Relaxed crystal structures

Mn2Ni3RuGa2 (R3m), relaxed in r2SCAN:
{"group": "R3m", "cell": {"a": 4.13, "c": 20.284}, "sites": [["Ga", "3a", 0, 0, 0.999], ["Ru", "3a", 0, 0, 0.1247], ["Mn", "3a", 0, 0, 0.2521], ["Ni", "3a", 0, 0, 0.3747], ["Ga", "3a", 0, 0, 0.5019], ["Ni", "3a", 0, 0, 0.6253], ["Mn", "3a", 0, 0, 0.7479], ["Ni", "3a", 0, 0, 0.8757]]}

TaRu3 (Fm-3m), relaxed in r2SCAN:
{"group": "Fm-3m", "cell": {"a": 6.237}, "sites": [["Ta", "4a", 0, 0, 0], ["Ru", "4b", 0.5, 0.5, 0.5], ["Ru", "8c", 0.25, 0.25, 0.25]]}

Mn6FeRu (R-3m), relaxed in r2SCAN:
{"group": "R-3m", "cell": {"a": 4.237, "c": 20.731}, "sites": [["Ru", "3a", 0, 0, 0], ["Fe", "3b", 0, 0, 0.5], ["Mn", "6c", 0, 0, 0.1276], ["Mn", "6c", 0, 0, 0.2522], ["Mn", "6c", 0, 0, 0.3783]]}

Mn6RuOs (R-3m), relaxed in r2SCAN:
{"group": "R-3m", "cell": {"a": 4.293, "c": 21.034}, "sites": [["Ru", "3a", 0, 0, 0], ["Os", "3b", 0, 0, 0.5], ["Mn", "6c", 0, 0, 0.1247], ["Mn", "6c", 0, 0, 0.2489], ["Mn", "6c", 0, 0, 0.3747]]}

Mn3Ru (I4/mmm), relaxed in r2SCAN:
{"group": "I4/mmm", "cell": {"a": 4.061, "c": 13.486}, "sites": [["Ru", "4e", 0, 0, 0.1252], ["Mn", "4e", 0, 0, 0.3715], ["Mn", "4c", 0, 0.5, 0], ["Mn", "4d", 0, 0.5, 0.25]]}
